Relaxed point defects in ZrW2O8 (P213)

Each is one defect in a periodic cell, named by the atoms that it adds and removes. Nearby atoms may have rearranged, and its site needn't be the most stable one. Unless it was free, the lattice is the bulk crystal's, which may come from another functional.

One interstitial Zn atom (O128W32ZnZr16), relaxed in r2SCAN:
177
Lattice="9.2094 -9.2094 -9.2094 9.2094 9.2094 -9.2094 9.2094 -9.2094 9.2094" pbc="T T T"
O 18.015 -1.792 -15.579
W 15.214 1.381 -15.205
O 15.627 -2.869 -14.222
O 15.606 1.684 -13.483
W 14.659 -3.76 -12.969
W 19.801 -5.99 -12.426
O 13.403 -2.795 -12.076
O 15.55 -5.015 -12.001
O 20.107 -4.27 -12.027
O 16.02 -2.394 -11.601
Zr 20.704 -2.317 -11.498
Zr 16.128 2.286 -11.527
O 11.592 -6.996 -11.397
O 20.799 -6.996 -11.417
O 11.605 2.199 -11.416
O 12.076 -0.412 -11.02
O 16.726 0.33 -11
O 14.215 -7.402 -10.946
O 23.411 -7.366 -10.941
O 18.748 -1.788 -10.908
O 14.221 1.81 -10.946
W 17.028 -1.39 -10.599
W 12.96 -8.361 -10.052
W 22.173 -8.353 -10.053
W 12.967 0.844 -10.054
O 16.609 -6.344 -9.615
O 12.024 -2.902 -9.537
O 21.236 -2.912 -9.546
O 12.017 6.312 -9.541
O 18.568 -4.457 -9.361
O 9.363 4.752 -9.331
O 23.167 -9.338 -9.055
O 13.96 -0.149 -9.062
Zn 9.532 -8.897 -8.891
O 16.633 -1.692 -8.878
O 12.018 -7.459 -8.775
O 21.201 -7.463 -8.801
O 12.002 1.738 -8.8
W 8.373 -5.464 -8.361
W 17.58 -5.449 -8.365
W 8.368 3.754 -8.348
W 12.434 -3.193 -7.819
O 9.647 -6.412 -7.461
O 18.836 -6.412 -7.473
O 14.155 -2.805 -7.517
O 9.62 2.78 -7.464
O 12.132 -4.915 -7.412
O 21.337 -4.934 -7.423
O 7.483 -4.205 -7.404
O 16.688 -4.196 -7.397
O 12.118 4.284 -7.422
O 7.48 4.99 -7.358
O 7.026 -6.826 -6.991
O 16.231 -6.816 -6.99
O 7.006 2.378 -6.992
Zr 11.571 -6.853 -6.851
Zr 20.745 -6.889 -6.889
Zr 16.113 -2.284 -6.919
Zr 11.532 2.324 -6.889
O 11.429 -11.401 -6.814
O 20.624 -11.416 -6.808
O 11.43 -2.193 -6.81
O 15.518 -9.541 -6.393
O 24.724 -9.547 -6.396
O 10.965 -8.777 -6.406
O 20.159 -8.799 -6.416
O 15.513 -0.33 -6.398
O 10.95 0.413 -6.412
O 18.011 -11.02 -6.343
O 13.509 -7.413 -6.289
O 22.707 -7.419 -6.305
O 8.805 -1.812 -6.342
O 18.02 -1.808 -6.343
O 13.487 1.793 -6.308
W 15.229 -7.822 -5.985
W 5.996 1.378 -5.989
W 15.207 1.392 -6.003
W 19.266 -10.053 -5.452
W 10.059 -10.047 -5.46
W 10.056 -0.84 -5.448
O 15.627 -12.079 -5.014
O 6.419 -2.874 -5.014
O 15.629 -2.869 -5.013
O 11.006 -6.29 -4.915
O 20.213 -6.306 -4.935
O 10.998 2.915 -4.935
O 22.874 -4.753 -4.75
O 13.665 4.457 -4.753
O 13.67 -4.749 -4.747
O 9.059 -9.056 -4.475
O 18.271 -9.061 -4.46
O 9.059 0.15 -4.458
O 15.617 -7.519 -4.265
O 6.391 1.684 -4.268
O 15.596 1.706 -4.286
O 11.012 -10.94 -4.2
O 20.23 -10.945 -4.196
O 11.021 -1.733 -4.194
W 14.659 -12.971 -3.759
W 5.446 -3.76 -3.758
W 14.664 -3.755 -3.754
W 19.801 -15.208 -3.208
W 10.597 -5.988 -3.194
W 19.813 -6.005 -3.214
O 13.403 -12.001 -2.872
O 8.878 -6.393 -2.905
O 18.091 -6.399 -2.908
O 4.193 -2.793 -2.866
O 13.402 -2.794 -2.867
O 8.871 2.819 -2.916
O 15.551 -14.223 -2.792
O 20.104 -13.486 -2.813
O 6.34 -5.015 -2.792
O 15.554 -5.014 -2.792
O 10.902 -4.269 -2.803
O 20.128 -4.289 -2.82
O 16.019 -11.604 -2.392
O 6.809 -2.395 -2.392
O 16.013 -2.396 -2.394
Zr 20.703 -11.53 -2.289
Zr 16.137 -6.919 -2.306
Zr 11.498 -2.31 -2.281
Zr 20.689 -2.324 -2.298
Zr 6.92 2.286 -2.316
Zr 16.118 2.271 -2.324
O 11.602 -6.995 -2.193
O 16.615 0.291 -1.893
O 12.078 -9.617 -1.811
O 16.726 -8.88 -1.786
O 18.705 -1.896 -1.809
O 2.839 -0.405 -1.796
O 12.075 -0.403 -1.808
O 7.513 0.331 -1.787
O 18.747 -11.003 -1.695
O 14.224 -7.397 -1.734
O 9.536 -1.789 -1.696
W 17.028 -10.6 -1.389
W 7.817 -1.39 -1.39
W 17.025 -1.392 -1.391
W 12.971 -8.365 -0.841
O 16.625 -15.582 -0.404
O 7.4 -6.345 -0.409
O 16.613 -6.343 -0.4
O 12.018 -2.906 -0.326
O 18.571 -13.688 -0.154
O 9.357 -4.46 -0.149
O 13.963 -9.36 0.149
O 4.741 -0.153 0.142
O 16.633 -10.906 0.332
O 16.528 -1.805 0.293
O 7.42 -1.693 0.331
O 12.008 -7.47 0.413
W 8.367 -5.454 0.846
W 12.431 -12.425 1.383
W 3.213 -3.206 1.386
W 12.416 -3.213 1.395
O 14.153 -12.03 1.686
O 9.623 -6.418 1.737
O 4.937 -2.814 1.685
O 14.134 -2.823 1.707
O 12.114 -4.934 1.794
O 7.476 -4.199 1.812
O 7.006 -6.814 2.205
Zr 16.105 -11.503 2.287
Zr 11.533 -6.89 2.324
Zr 6.893 -2.292 2.286
Zr 16.096 -2.301 2.273
O 11.429 -11.417 2.386
O 15.507 -9.551 2.819
O 10.96 -8.802 2.779
O 13.488 -7.423 2.913
W 10.07 -10.051 3.754
O 11 -6.306 4.285
O 13.665 -4.753 4.459
O 9.085 -9.051 4.745
O 11.054 -10.939 4.995
O 8.872 -6.398 6.302

One interstitial Li atom (LiO128W32Zr16, charge +1), loosely relaxed in r2SCAN:
177
Lattice="9.2094 -9.2094 -9.2094 9.2094 9.2094 -9.2094 9.2094 -9.2094 9.2094" pbc="T T T"
O 18.024 -1.818 -15.568
W 15.218 1.404 -15.166
W 19.253 -0.841 -14.653
O 15.63 -2.875 -14.242
O 18.238 0.135 -13.669
O 15.553 1.671 -13.426
W 14.66 -3.741 -12.972
W 19.804 -5.975 -12.381
O 13.416 -2.753 -12.084
O 15.539 -5.008 -12.005
O 20.106 -4.261 -11.985
O 16.052 -2.394 -11.616
Zr 16.116 2.273 -11.484
O 11.598 -6.969 -11.401
O 20.804 -6.982 -11.376
O 11.694 2.24 -11.429
O 23.434 -7.406 -10.95
O 11.992 -0.382 -11.002
O 16.774 0.326 -10.995
O 14.215 -7.377 -10.935
O 18.781 -1.807 -10.874
O 14.254 1.665 -10.773
W 17.059 -1.396 -10.605
W 12.953 -8.335 -10.044
W 12.829 0.872 -10.001
O 16.614 -6.389 -9.611
O 12.047 -2.979 -9.584
O 21.273 -2.882 -9.528
O 12.037 6.342 -9.55
O 18.596 -4.531 -9.396
O 9.39 4.714 -9.328
O 13.938 -9.336 -9.055
O 16.626 -1.677 -8.889
O 21.252 -7.477 -8.783
O 12.009 -7.428 -8.787
O 13.576 -0.181 -8.819
O 11.856 1.852 -8.818
W 8.374 -5.465 -8.365
W 17.609 -5.5 -8.379
W 12.516 -3.244 -7.88
O 14.264 -2.957 -7.671
O 18.854 -6.478 -7.501
O 9.63 -6.43 -7.484
O 12.079 -4.895 -7.369
O 21.34 -4.909 -7.422
O 7.523 -4.188 -7.39
O 16.785 -4.215 -7.382
O 9.571 2.818 -7.378
O 12.153 4.335 -7.405
Li 12.798 -0.301 -7.054
O 16.229 -6.806 -6.999
Zr 16.133 -11.475 -6.926
Zr 25.31 -11.465 -6.933
Zr 11.532 -6.889 -6.863
Zr 20.773 -6.87 -6.891
O 7.031 -6.781 -6.922
Zr 6.93 -2.286 -6.915
Zr 16.178 -2.333 -6.937
O 11.719 -2.038 -6.871
Zr 11.482 2.467 -6.862
O 11.454 -11.355 -6.826
O 20.639 -11.389 -6.833
O 18.035 -10.989 -6.371
O 15.522 -9.526 -6.397
O 24.737 -9.519 -6.39
O 10.947 -8.779 -6.384
O 20.191 -8.779 -6.41
O 8.899 -1.795 -6.405
O 18.048 -1.788 -6.389
O 15.426 -0.379 -6.408
O 11.068 0.437 -6.432
O 13.453 1.666 -6.372
O 13.5 -7.401 -6.302
O 22.717 -7.401 -6.292
W 15.219 -7.808 -5.997
W 6.007 1.393 -5.995
W 15.194 1.355 -5.99
W 19.287 -10.03 -5.464
W 10.074 -0.784 -5.475
O 15.649 -12.081 -5.028
O 6.486 -2.882 -5
O 15.606 -2.867 -5.042
O 10.969 -6.296 -4.911
O 20.205 -6.276 -4.935
O 11.027 2.944 -4.895
O 13.693 -4.785 -4.754
O 22.884 -4.702 -4.796
O 13.719 4.417 -4.791
O 18.288 -9.046 -4.472
O 9.057 0.238 -4.547
O 15.631 -7.506 -4.281
O 15.554 1.649 -4.266
O 6.396 1.702 -4.277
O 10.997 -10.955 -4.191
O 20.26 -10.922 -4.214
O 10.99 -1.706 -4.224
W 14.679 -12.988 -3.787
W 5.46 -3.751 -3.765
W 14.665 -3.768 -3.768
W 19.803 -15.197 -3.219
W 10.562 -5.979 -3.197
W 19.847 -5.982 -3.207
O 13.402 -12.033 -2.914
O 8.837 -6.384 -2.888
O 18.14 -6.4 -2.872
O 4.204 -2.76 -2.903
O 13.384 -2.813 -2.898
O 8.876 2.827 -2.894
O 15.577 -14.232 -2.813
O 20.086 -13.465 -2.846
O 6.244 -5.055 -2.764
O 15.59 -5.004 -2.807
O 10.862 -4.252 -2.828
O 20.134 -4.258 -2.829
O 16.007 -11.608 -2.395
O 6.822 -2.445 -2.382
O 15.994 -2.383 -2.412
Zr 11.525 -11.509 -2.281
Zr 20.696 -11.531 -2.318
Zr 16.152 -6.921 -2.327
Zr 11.491 -2.311 -2.29
Zr 6.908 2.292 -2.321
O 11.58 -6.963 -2.186
O 12.1 -9.597 -1.821
O 16.724 -8.883 -1.803
O 14.232 -7.372 -1.758
O 2.841 -0.379 -1.799
O 12.071 -0.4 -1.832
O 7.483 0.308 -1.839
O 16.746 0.325 -1.813
O 18.737 -11.02 -1.716
O 9.537 -1.773 -1.712
O 18.736 -1.82 -1.733
W 17.022 -10.606 -1.399
W 7.813 -1.397 -1.404
W 17.024 -1.397 -1.412
W 12.986 -8.336 -0.852
W 12.976 0.836 -0.849
O 16.594 -15.582 -0.39
O 7.405 -6.346 -0.378
O 16.599 -6.326 -0.409
O 12.023 -2.893 -0.351
O 18.566 -13.703 -0.176
O 9.354 -4.44 -0.153
O 13.983 -9.323 0.139
O 13.966 -0.18 0.119
O 16.638 -10.907 0.324
O 7.433 -1.674 0.323
O 16.636 -1.686 0.312
O 12.033 -7.437 0.409
W 8.378 -5.435 0.854
W 17.551 -5.445 0.858
W 12.463 -12.401 1.399
W 12.431 -3.186 1.374
W 3.24 -3.15 1.375
O 14.189 -12.008 1.707
O 4.956 -2.759 1.662
O 14.144 -2.783 1.681
O 9.637 -6.385 1.753
O 12.139 -4.903 1.794
O 7.473 -4.191 1.819
O 16.643 -4.167 1.76
O 7.004 -6.849 2.236
O 16.19 -6.774 2.215
Zr 11.555 -6.858 2.314
O 11.46 -11.393 2.402
O 15.571 -9.528 2.812
O 10.971 -8.775 2.774
O 13.492 -7.439 2.923
W 10.082 -10.023 3.734
O 11.019 -6.304 4.282
O 13.647 -4.724 4.468
O 9.057 -9.041 4.703
O 11.05 -10.886 5.005
O 8.877 -6.408 6.279
Zr 11.505 -11.492 6.904
Zr 6.929 -6.928 6.903

One interstitial P atom (O64PW16Zr8, charge -3), loosely relaxed in r2SCAN:
89
Lattice="9.2094 9.2094 0 9.2094 0 -9.2094 0 9.2094 -9.2094" pbc="T T T"
O 16.709 16.638 -18.117
O 14.149 15.637 -16.815
O 12.086 13.565 -16.578
Zr 11.537 11.56 -16.164
Zr 16.103 16.207 -16.239
O 8.806 7.418 -15.574
O 10.974 9.653 -15.628
O 15.519 18.169 -15.571
O 13.461 11.012 -15.485
W 10.062 8.388 -14.706
O 15.549 15.598 -14.278
O 10.867 12.113 -14.163
O 13.743 13.553 -14.116
O 9.07 9.381 -13.709
O 11.005 7.464 -13.45
O 15.534 10.822 -13.438
O 6.304 10.925 -13.351
W 14.616 14.595 -13.051
W 10.492 12.375 -12.426
O 13.293 15.432 -12.181
O 8.753 12.042 -12.074
O 18.051 12.039 -12.104
O 15.532 13.348 -12.06
O 10.905 4.896 -11.984
O 10.946 14.034 -12.004
O 6.751 6.811 -11.593
O 9.261 15.951 -11.615
Zr 11.478 6.883 -11.536
O 3.284 8.701 -11.49
O 11.488 11.297 -11.461
Zr 16.101 11.396 -11.482
Zr 11.295 16.168 -11.469
Zr 6.761 11.526 -11.361
O 16.689 9.515 -11.129
O 7.504 9.529 -10.98
O 9.502 7.379 -10.928
O 11.991 8.775 -10.946
O 14.14 11.009 -10.918
O 4.957 10.849 -10.663
W 7.781 7.802 -10.596
W 3.5 9.833 -10.063
W 12.855 10.095 -10.033
P 0.982 8.86 -9.773
O 12.004 6.23 -9.6
O 12.113 15.414 -9.602
O 7.291 2.829 -9.543
O 7.448 11.995 -9.479
O 9.268 4.722 -9.439
O 9.369 13.959 -9.282
O 7.388 7.517 -8.873
O 4.201 8.742 -8.923
O 13.79 9.143 -8.947
O 2.823 11.084 -8.789
O 11.912 11.088 -8.825
W 8.323 3.76 -8.369
W 8.371 12.99 -8.275
W 12.426 6.035 -7.871
W 3.287 6.066 -7.866
O 9.602 2.826 -7.505
O 5.009 6.396 -7.476
O 7.521 5.046 -7.365
O 12.171 13.575 -7.374
O 9.627 12.075 -7.328
O 7.451 14.24 -7.344
O 2.241 7.074 -6.899
O 11.433 7.113 -6.936
Zr 11.571 11.62 -6.878
O 7.009 11.655 -6.888
O 7.056 2.465 -6.84
Zr 6.932 6.94 -6.807
O 6.266 8.92 -6.453
O 8.854 7.552 -6.415
O 11.081 9.693 -6.443
O 13.524 11.102 -6.285
W 5.963 10.615 -5.962
W 6.006 1.452 -5.891
W 10.139 8.45 -5.487
O 6.633 6.502 -4.898
O 11.02 12.158 -4.907
O 4.916 4.626 -4.596
O 9.206 9.489 -4.479
O 11.081 7.481 -4.311
W 5.716 5.7 -3.463
W 1.36 3.184 -3.188
O 4.164 6.497 -2.886
O 6.299 4.259 -2.436
O 6.755 6.942 -2.287
O 2.352 2.135 -2.215
W 8.219 7.885 -1.369

One interstitial P atom (O64PW16Zr8, charge -1), loosely relaxed in r2SCAN:
89
Lattice="9.2094 9.2094 0 9.2094 0 -9.2094 0 9.2094 -9.2094" pbc="T T T"
O 16.538 16.744 -18.044
O 12.024 13.517 -16.71
O 14.109 15.586 -16.744
Zr 16.042 16.105 -16.085
Zr 11.745 11.475 -16.028
O 10.754 9.635 -15.715
O 15.477 18.082 -15.559
O 8.765 7.334 -15.534
O 13.416 12.305 -14.782
W 9.968 8.401 -14.674
O 10.748 11.996 -14.245
O 15.489 15.467 -14.238
O 8.92 9.351 -13.695
P 13.043 13.431 -13.695
O 15.472 10.835 -13.461
O 6.432 10.993 -13.54
O 10.996 7.61 -13.382
W 14.686 14.74 -12.771
W 10.719 12.563 -12.519
O 10.892 5.016 -12.062
O 18.161 11.986 -12.149
O 8.974 12.151 -12.136
O 15.783 13.448 -12.089
O 10.767 14.291 -11.917
O 13.373 15.542 -11.858
Zr 16.166 11.511 -11.593
Zr 7.061 11.559 -11.592
O 6.797 6.907 -11.535
Zr 11.514 6.973 -11.522
O 11.651 11.506 -11.496
Zr 11.422 16.172 -11.376
O 12.137 8.887 -11.056
O 2.893 8.869 -11.018
O 7.606 9.613 -10.959
O 16.657 9.553 -10.966
O 5.121 11.044 -11.047
O 9.555 7.477 -10.887
O 14.246 11.172 -10.892
O 9.512 16.721 -10.78
W 7.854 7.894 -10.544
W 3.89 10.101 -10.103
W 12.972 10.168 -10.072
O 7.515 2.882 -9.681
O 12.007 6.401 -9.557
O 7.425 12.104 -9.636
O 9.44 4.798 -9.393
O 12.013 15.615 -9.427
O 4.914 9.058 -9.197
O 9.35 13.977 -9.19
O 13.946 9.193 -9.044
O 7.521 7.585 -8.814
O 3.015 11.025 -8.818
O 11.931 11.019 -8.841
W 8.491 3.751 -8.408
W 8.311 12.945 -8.294
W 12.377 6.021 -7.841
W 3.248 6.033 -7.734
O 9.753 2.76 -7.604
O 4.984 6.415 -7.454
O 7.595 5.004 -7.389
O 9.529 11.946 -7.376
O 12.12 13.509 -7.404
O 7.388 14.189 -7.343
O 7.041 2.35 -7.071
O 6.703 11.59 -7.054
Zr 6.986 6.898 -6.885
Zr 11.507 11.545 -6.9
O 11.421 7.037 -6.795
O 2.247 7.005 -6.699
O 4.142 10.113 -6.529
O 10.975 9.639 -6.377
O 13.499 11.048 -6.353
O 6.558 8.893 -6.314
O 8.874 7.333 -6.217
W 6.008 1.412 -6.032
W 5.83 10.502 -5.995
W 10.115 8.368 -5.387
O 6.441 6.344 -4.985
O 11.047 12.182 -4.949
O 4.464 4.477 -4.726
O 9.12 9.352 -4.39
O 11.112 7.52 -4.13
W 5.461 5.472 -3.739
W 1.438 3.275 -3.228
O 4.207 6.458 -2.862
O 6.37 4.239 -2.773
O 6.817 6.829 -2.365
O 2.487 2.309 -2.232
W 7.766 7.852 -1.327

One interstitial P atom (O64PW16Zr8, charge +1), loosely relaxed in r2SCAN:
89
Lattice="9.2094 9.2094 0 9.2094 0 -9.2094 0 9.2094 -9.2094" pbc="T T T"
O 16.637 16.713 -18.076
O 14.102 15.597 -16.671
O 12.134 13.448 -16.568
Zr 11.433 11.475 -16.175
Zr 16.063 16.159 -16.136
O 13.425 10.826 -15.79
O 15.514 18.124 -15.666
O 10.823 9.61 -15.604
O 8.768 7.295 -15.521
W 10.002 8.299 -14.639
P 14.988 12.944 -14.331
O 11.081 12.098 -14.187
O 15.542 15.73 -14.147
O 8.974 9.235 -13.63
O 15.503 11.399 -13.603
O 13.649 13.457 -13.601
O 6.347 10.846 -13.457
O 10.991 7.43 -13.384
W 14.937 14.759 -12.729
W 10.613 12.415 -12.485
O 8.887 11.991 -12.253
O 18.079 11.996 -12.107
O 13.393 15.527 -12.139
O 10.894 4.909 -12.003
O 10.85 14.141 -12.05
O 6.798 6.878 -11.568
Zr 6.942 11.519 -11.556
O 15.653 13.504 -11.629
Zr 11.496 6.864 -11.474
Zr 11.514 16.08 -11.537
O 11.586 11.416 -11.441
Zr 16.166 11.481 -11.405
O 2.983 8.76 -11.053
O 14.218 10.972 -11.075
O 12.036 8.787 -10.993
O 16.722 9.516 -11.034
O 7.586 9.59 -10.921
O 5.053 11.037 -10.892
O 9.566 16.649 -10.899
O 9.537 7.436 -10.814
W 7.838 7.874 -10.532
W 3.758 10.065 -10.062
W 12.963 10.064 -10.098
O 7.531 12.27 -9.752
O 12.042 15.526 -9.563
O 7.323 2.747 -9.509
O 11.992 6.239 -9.516
O 9.21 4.725 -9.404
O 9.367 14.232 -9.2
O 13.98 9.095 -9.109
O 4.722 9.141 -8.976
O 2.657 10.934 -8.892
O 7.41 7.615 -8.824
O 12.036 10.983 -8.829
W 8.384 13.09 -8.38
W 8.268 3.776 -8.327
W 3.197 6.026 -7.833
W 12.388 5.964 -7.79
O 4.905 6.474 -7.504
O 9.608 12.08 -7.507
O 9.551 2.873 -7.425
O 7.397 5.067 -7.402
O 6.992 11.31 -7.375
O 12.142 13.508 -7.435
O 7.352 14.163 -7.324
O 6.95 2.471 -6.92
Zr 6.847 6.964 -6.865
Zr 11.518 11.554 -6.928
O 2.168 7.015 -6.833
O 11.366 6.971 -6.806
O 10.909 9.643 -6.466
O 8.765 7.428 -6.332
O 13.444 10.998 -6.274
W 5.936 10.643 -6.179
O 6.275 8.885 -6.111
W 5.956 1.398 -5.978
W 10.023 8.413 -5.463
O 6.4 6.32 -4.993
O 10.943 12.155 -4.977
O 4.378 4.493 -4.722
O 9.023 9.428 -4.499
O 10.994 7.543 -4.195
W 5.412 5.454 -3.744
W 1.381 3.198 -3.241
O 6.314 4.185 -2.822
O 4.204 6.447 -2.811
O 6.854 6.779 -2.378
O 2.424 2.167 -2.305
W 7.843 7.8 -1.38

One interstitial P atom (O64PW16Zr8, charge +3), loosely relaxed in r2SCAN:
89
Lattice="9.2094 9.2094 0 9.2094 0 -9.2094 0 9.2094 -9.2094" pbc="T T T"
O 16.659 16.679 -18.117
O 14.136 15.544 -16.769
O 12.082 13.446 -16.614
Zr 16.077 16.136 -16.173
Zr 11.457 11.518 -16.023
O 15.468 18.075 -15.69
O 8.764 7.337 -15.49
O 10.719 9.701 -15.399
O 13.358 10.871 -15.363
W 9.966 8.297 -14.521
O 15.519 15.498 -14.318
O 10.93 12.255 -14.145
O 13.558 13.59 -14.007
O 6.501 10.934 -13.661
O 15.585 10.806 -13.463
O 11.051 7.39 -13.377
O 8.918 9.069 -13.381
W 14.604 14.57 -13.061
W 10.641 12.468 -12.398
O 18.133 12.08 -12.143
O 15.557 13.334 -12.144
O 13.435 15.545 -12.061
O 11.003 4.88 -11.976
O 8.964 11.896 -12.038
O 10.863 14.197 -11.959
O 6.922 6.707 -11.797
Zr 6.966 11.57 -11.827
Zr 11.601 6.906 -11.462
O 11.734 11.476 -11.495
Zr 16.138 11.476 -11.528
Zr 11.558 16.086 -11.487
O 4.984 11.204 -11.273
O 12.091 8.821 -10.971
O 16.802 9.565 -10.952
O 9.585 7.382 -10.934
O 14.27 11.002 -10.888
O 3.276 8.758 -10.79
O 9.669 16.728 -10.835
W 7.854 7.658 -10.707
O 7.281 9.495 -10.721
W 3.738 10.369 -10.251
W 12.961 10.101 -10.009
O 7.422 2.977 -9.697
O 7.143 11.609 -9.574
O 8.865 13.643 -9.623
O 11.984 6.291 -9.497
O 11.972 15.506 -9.497
O 9.382 4.827 -9.345
O 7.386 7.246 -9.052
O 5.311 9.863 -9.116
P 6.872 10.037 -9.081
O 13.892 9.152 -8.925
O 11.941 11.065 -8.836
O 2.928 10.897 -8.746
W 8.39 3.79 -8.405
W 8.153 12.816 -8.303
W 12.397 5.968 -7.78
W 3.201 6.072 -7.773
O 9.63 2.743 -7.586
O 4.935 6.491 -7.542
O 9.556 12.12 -7.454
O 7.454 14.171 -7.39
O 7.502 4.978 -7.342
O 12.088 13.576 -7.296
O 6.975 2.341 -7.195
O 6.825 11.563 -7.042
Zr 6.926 6.872 -6.915
Zr 11.535 11.59 -6.918
O 2.218 7.135 -6.807
O 11.441 6.994 -6.74
O 8.798 7.468 -6.35
O 6.215 8.845 -6.397
O 10.915 9.687 -6.435
O 13.471 11.047 -6.365
W 5.979 1.384 -6.155
W 5.884 10.53 -5.935
W 10.079 8.414 -5.444
O 6.407 6.348 -5.034
O 11.036 12.12 -4.885
O 4.556 4.417 -4.544
O 9.08 9.402 -4.46
O 11.084 7.622 -4.122
W 5.56 5.504 -3.677
W 1.429 3.2 -3.184
O 4.317 6.461 -2.776
O 6.565 4.268 -2.726
O 6.975 6.854 -2.47
O 2.384 2.086 -2.11
W 7.92 7.843 -1.387

One interstitial P atom (O64PW16Zr8, charge +5), loosely relaxed in r2SCAN:
89
Lattice="9.2094 9.2094 0 9.2094 0 -9.2094 0 9.2094 -9.2094" pbc="T T T"
O 16.673 16.801 -18.271
O 12.607 13.503 -16.362
Zr 16.285 16.327 -16.337
Zr 10.872 11.597 -16.227
O 15.581 18.197 -15.655
O 8.893 7.468 -15.636
O 11.067 9.676 -15.582
P 13.725 12.883 -15.421
O 13.22 11.412 -15.261
W 10.167 8.381 -14.677
O 15.7 15.58 -14.414
O 10.815 12.462 -14.316
O 13.833 13.718 -14.184
O 9.15 9.311 -13.659
O 6.397 10.992 -13.531
O 11.106 7.445 -13.424
W 15.007 14.928 -12.921
W 10.633 12.629 -12.517
O 15.686 13.405 -12.305
O 13.482 15.595 -12.287
O 18.247 11.991 -12.15
O 8.963 12.136 -12.069
O 10.943 14.338 -12.036
O 11.047 4.886 -11.918
O 6.871 6.821 -11.763
Zr 16.217 11.412 -11.833
O 11.74 11.587 -11.678
Zr 7.026 11.543 -11.622
Zr 11.629 6.936 -11.549
Zr 11.616 16.256 -11.487
O 16.73 9.558 -11.19
O 14.365 11.109 -11.086
O 12.166 8.859 -10.994
O 7.616 9.568 -10.98
O 9.587 7.412 -10.872
O 9.704 16.781 -10.917
O 5.181 11.146 -10.718
W 7.894 7.849 -10.641
O 3.388 8.775 -10.468
W 13.064 10.192 -10.133
O 7.636 2.914 -9.825
W 3.874 10.352 -9.763
O 7.572 12.299 -9.591
O 11.989 15.425 -9.592
O 12.007 6.312 -9.482
O 14.08 9.277 -9.104
O 7.428 7.539 -8.965
O 12.075 11.076 -8.87
O 2.601 11.206 -8.794
O 9.901 3.903 -8.256
O 4.885 10.052 -8.262
W 8.184 3.334 -8.183
W 3.257 5.997 -7.87
W 7.829 12.577 -7.887
W 12.511 6.145 -7.801
O 4.995 6.402 -7.683
O 7.504 4.925 -7.634
O 14.188 6.639 -7.601
O 9.549 12.328 -7.585
O 7.64 14.337 -7.605
O 12.166 13.508 -7.362
O 8.905 1.918 -7.185
O 6.498 2.593 -7.174
O 7.414 10.781 -7.185
Zr 6.943 6.755 -6.957
O 5.829 12.625 -6.976
O 2.314 7.065 -6.87
Zr 11.505 11.58 -6.945
O 11.504 7.105 -6.787
O 10.656 9.756 -6.501
W 5.826 10.365 -6.377
O 8.779 7.402 -6.291
O 5.987 8.633 -6.273
O 13.297 10.774 -6.165
W 5.851 1.427 -6.009
W 9.961 8.486 -5.41
O 6.437 6.097 -5.132
O 11.086 12.127 -4.919
O 6.274 10.86 -4.708
O 4.429 4.341 -4.575
O 8.9 9.398 -4.421
O 11.091 7.786 -4.133
W 5.49 5.396 -3.744
W 1.571 3.168 -3.171
O 4.326 6.471 -2.841
O 6.41 4.207 -2.723
O 7.048 6.794 -2.588
O 2.595 2.102 -2.185
W 7.937 7.868 -1.563

One interstitial P atom (O64PW16Zr8, charge -2, atomic moments summing to 0.9 μB), loosely relaxed in r2SCAN:
89
Lattice="9.2094 9.2094 0 9.2094 0 -9.2094 0 9.2094 -9.2094" pbc="T T T"
O 16.552 16.724 -18.053
O 14.101 15.585 -16.793
O 12.023 13.51 -16.708
Zr 16.02 16.106 -16.071
Zr 11.75 11.46 -16.008
O 10.732 9.619 -15.736
O 15.483 18.106 -15.582
O 8.765 7.317 -15.534
O 13.399 12.243 -14.789
W 9.957 8.394 -14.679
O 15.411 15.522 -14.277
O 10.745 11.959 -14.249
O 8.903 9.345 -13.704
P 13.072 13.383 -13.666
O 15.467 10.832 -13.459
O 6.432 10.995 -13.543
O 10.993 7.623 -13.377
W 14.683 14.69 -12.789
W 10.778 12.569 -12.523
O 8.992 12.147 -12.178
O 10.883 5.035 -12.075
O 18.169 11.992 -12.146
O 15.751 13.43 -11.954
O 10.778 14.281 -11.905
O 13.348 15.578 -11.842
O 6.826 6.905 -11.595
Zr 16.165 11.52 -11.586
Zr 7.108 11.569 -11.61
Zr 11.514 6.981 -11.522
O 11.655 11.496 -11.463
Zr 11.506 16.175 -11.389
O 5.144 11.06 -11.055
O 2.885 8.918 -11.008
O 12.14 8.884 -11.048
O 16.663 9.543 -10.962
O 7.608 9.612 -10.977
O 9.559 7.483 -10.892
O 14.246 11.157 -10.869
O 9.522 16.703 -10.802
W 7.848 7.887 -10.573
W 3.913 10.122 -10.103
W 12.964 10.17 -10.058
O 7.537 2.845 -9.659
O 11.989 6.384 -9.566
O 7.439 12.107 -9.64
O 9.437 4.795 -9.399
O 11.994 15.632 -9.393
O 4.936 9.066 -9.206
O 9.357 13.975 -9.159
O 13.929 9.194 -9.02
O 7.5 7.559 -8.844
O 3.041 11.043 -8.812
O 11.92 11.023 -8.827
W 8.493 3.752 -8.403
W 8.304 12.944 -8.281
W 12.369 6.011 -7.846
W 3.242 6.035 -7.716
O 9.753 2.766 -7.597
O 4.981 6.419 -7.451
O 7.594 5.014 -7.391
O 9.514 11.941 -7.352
O 12.115 13.508 -7.397
O 7.374 14.18 -7.334
O 7.033 2.379 -7.065
O 6.674 11.586 -7.062
Zr 6.982 6.916 -6.901
Zr 11.499 11.548 -6.894
O 11.418 7.039 -6.803
O 2.25 7 -6.665
O 4.126 10.057 -6.535
O 10.98 9.641 -6.379
O 6.548 8.902 -6.312
O 13.491 11.058 -6.346
O 8.872 7.337 -6.233
W 6.004 1.426 -6.035
W 5.798 10.511 -5.99
W 10.112 8.37 -5.393
O 6.442 6.351 -4.998
O 11.052 12.187 -4.943
O 4.47 4.491 -4.725
O 9.111 9.357 -4.404
O 11.11 7.534 -4.142
W 5.473 5.485 -3.739
W 1.441 3.29 -3.224
O 4.21 6.465 -2.866
O 6.382 4.242 -2.786
O 6.822 6.821 -2.381
O 2.503 2.348 -2.22
W 7.784 7.838 -1.337
